Relaxed structures: BaHSI

In BaHSI, every I atom was replaced by Cl or Br. Each began in the structure of BaHSI, and the atoms and the lattice relaxed within its symmetry.

BaHSI (P63mc), relaxed in LDA (Quantum ESPRESSO):
{"group": "P6_3mc", "cell": {"a": 5.115, "c": 10.886}, "sites": [["Ba", "2b", "1/3", "2/3", 0.9923], ["H", "2a", 0, 0, 0.1886], ["I", "2b", "1/3", "2/3", 0.3125], ["S", "2a", 0, 0, 0.064]]}

BaHSI (P63mc), relaxed in r2SCAN+D3(BJ)-ATM (our DFT code):
{"group": "P6_3mc", "cell": {"a": 5.232, "c": 11.281}, "sites": [["Ba", "2b", "1/3", "2/3", 0.9949], ["H", "2a", 0, 0, 0.1832], ["I", "2b", "1/3", "2/3", 0.315], ["S", "2a", 0, 0, 0.0643]]}

BaHSI (P63mc), relaxed in MS0 (VASP):
{"group": "P6_3mc", "cell": {"a": 5.271, "c": 11.455}, "sites": [["Ba", "2b", "1/3", "2/3", 0.9962], ["H", "2a", 0, 0, 0.1809], ["I", "2b", "1/3", "2/3", 0.3158], ["S", "2a", 0, 0, 0.0644]]}

BaHSI (P63mc), relaxed in WC (SIESTA):
{"group": "P6_3mc", "cell": {"a": 5.215, "c": 11.024}, "sites": [["Ba", "2b", "1/3", "2/3", 0.9951], ["H", "2a", 0, 0, 0.1859], ["I", "2b", "1/3", "2/3", 0.3158], ["S", "2a", 0, 0, 0.0606]]}

BaHSCl (P63mc), relaxed in PBEsol (our DFT code):
{"group": "P6_3mc", "cell": {"a": 5.154, "c": 8.703}, "sites": [["Ba", "2b", "1/3", "2/3", 0.958], ["Cl", "2b", "1/3", "2/3", 0.3126], ["H", "2a", 0, 0, 0.2211], ["S", "2a", 0, 0, 0.0656]]}

BaHSCl (P63mc), relaxed in r2SCAN+D3(BJ)-ATM (our DFT code):
{"group": "P6_3mc", "cell": {"a": 5.214, "c": 8.676}, "sites": [["Ba", "2b", "1/3", "2/3", 0.9529], ["Cl", "2b", "1/3", "2/3", 0.3129], ["H", "2a", 0, 0, 0.2229], ["S", "2a", 0, 0, 0.0687]]}

BaHSCl (P63mc), relaxed in MS0 (VASP):
{"group": "P6_3mc", "cell": {"a": 5.212, "c": 9.2}, "sites": [["Ba", "2b", "1/3", "2/3", 0.9666], ["Cl", "2b", "1/3", "2/3", 0.3122], ["H", "2a", 0, 0, 0.2117], ["S", "2a", 0, 0, 0.0669]]}

BaHSCl (P63mc), relaxed in HSE06 (VASP):
{"group": "P6_3mc", "cell": {"a": 5.203, "c": 9.249}, "sites": [["Ba", "2b", "1/3", "2/3", 0.9701], ["Cl", "2b", "1/3", "2/3", 0.314], ["H", "2a", 0, 0, 0.2087], ["S", "2a", 0, 0, 0.0645]]}

BaHSBr (P63mc), relaxed in r2SCAN (our DFT code):
{"group": "P6_3mc", "cell": {"a": 5.232, "c": 10.105}, "sites": [["Ba", "2b", "1/3", "2/3", 0.9817], ["Br", "2b", "1/3", "2/3", 0.3148], ["H", "2a", 0, 0, 0.1967], ["S", "2a", 0, 0, 0.0642]]}

BaHSBr (P63mc), relaxed in PBEsol (our DFT code):
{"group": "P6_3mc", "cell": {"a": 5.158, "c": 9.888}, "sites": [["Ba", "2b", "1/3", "2/3", 0.9807], ["Br", "2b", "1/3", "2/3", 0.3143], ["H", "2a", 0, 0, 0.1997], ["S", "2a", 0, 0, 0.0628]]}

BaHSBr (P63mc), relaxed in LDA (Quantum ESPRESSO):
{"group": "P6_3mc", "cell": {"a": 5.103, "c": 9.604}, "sites": [["Ba", "2b", "1/3", "2/3", 0.9753], ["Br", "2b", "1/3", "2/3", 0.3121], ["H", "2a", 0, 0, 0.2054], ["S", "2a", 0, 0, 0.0646]]}

BaHSBr (P63mc), relaxed in r2SCAN+D3(BJ)-ATM (our DFT code):
{"group": "P6_3mc", "cell": {"a": 5.208, "c": 9.977}, "sites": [["Ba", "2b", "1/3", "2/3", 0.9792], ["Br", "2b", "1/3", "2/3", 0.314], ["H", "2a", 0, 0, 0.1992], ["S", "2a", 0, 0, 0.065]]}

BaHSBr (P63mc), relaxed in MS0 (VASP):
{"group": "P6_3mc", "cell": {"a": 5.232, "c": 10.218}, "sites": [["Ba", "2b", "1/3", "2/3", 0.9826], ["Br", "2b", "1/3", "2/3", 0.314], ["H", "2a", 0, 0, 0.1956], ["S", "2a", 0, 0, 0.0652]]}

BaHSBr (P63mc), relaxed in HSE06 (VASP):
{"group": "P6_3mc", "cell": {"a": 5.226, "c": 10.223}, "sites": [["Ba", "2b", "1/3", "2/3", 0.9847], ["Br", "2b", "1/3", "2/3", 0.3163], ["H", "2a", 0, 0, 0.1935], ["S", "2a", 0, 0, 0.0629]]}

BaHSBr (P63mc), relaxed in WC (SIESTA):
{"group": "P6_3mc", "cell": {"a": 5.201, "c": 9.695}, "sites": [["Ba", "2b", "1/3", "2/3", 0.978], ["Br", "2b", "1/3", "2/3", 0.3151], ["H", "2a", 0, 0, 0.2032], ["S", "2a", 0, 0, 0.0611]]}

BaHSBr (P63mc), held on the lattice of BaHSI, relaxed in r2SCAN (our DFT code):
{"group": "P6_3mc", "cell": {"a": 5.262, "c": 11.389}, "sites": [["Ba", "2b", "1/3", "2/3", 0.984], ["Br", "2b", "1/3", "2/3", 0.3281], ["H", "2a", 0, 0, 0.1816], ["S", "2a", 0, 0, 0.0638]]}

BaHSBr (P63mc), held on the lattice of BaHSI, relaxed in PBEsol (our DFT code):
{"group": "P6_3mc", "cell": {"a": 5.185, "c": 11.103}, "sites": [["Ba", "2b", "1/3", "2/3", 0.9846], ["Br", "2b", "1/3", "2/3", 0.3262], ["H", "2a", 0, 0, 0.1844], ["S", "2a", 0, 0, 0.0622]]}

BaHSBr (P63mc), held on the lattice of BaHSI, relaxed in r2SCAN+D3(BJ)-ATM (our DFT code):
{"group": "P6_3mc", "cell": {"a": 5.232, "c": 11.282}, "sites": [["Ba", "2b", "1/3", "2/3", 0.9836], ["Br", "2b", "1/3", "2/3", 0.3252], ["H", "2a", 0, 0, 0.1837], ["S", "2a", 0, 0, 0.0648]]}

BaHSBr (P63mc), held on the lattice of BaHSI, relaxed in MS0 (VASP):
{"group": "P6_3mc", "cell": {"a": 5.272, "c": 11.452}, "sites": [["Ba", "2b", "1/3", "2/3", 0.9835], ["Br", "2b", "1/3", "2/3", 0.3282], ["H", "2a", 0, 0, 0.1811], ["S", "2a", 0, 0, 0.0645]]}

BaHSBr (P63mc), held on the lattice of BaHSI, relaxed in HSE06 (VASP):
{"group": "P6_3mc", "cell": {"a": 5.266, "c": 11.398}, "sites": [["Ba", "2b", "1/3", "2/3", 0.9839], ["Br", "2b", "1/3", "2/3", 0.3315], ["H", "2a", 0, 0, 0.1797], ["S", "2a", 0, 0, 0.0623]]}

BaHSBr (P63mc), held on the lattice of BaHSI, relaxed in WC (SIESTA):
{"group": "P6_3mc", "cell": {"a": 5.214, "c": 11.025}, "sites": [["Ba", "2b", "1/3", "2/3", 0.9862], ["Br", "2b", "1/3", "2/3", 0.3256], ["H", "2a", 0, 0, 0.1854], ["S", "2a", 0, 0, 0.0602]]}
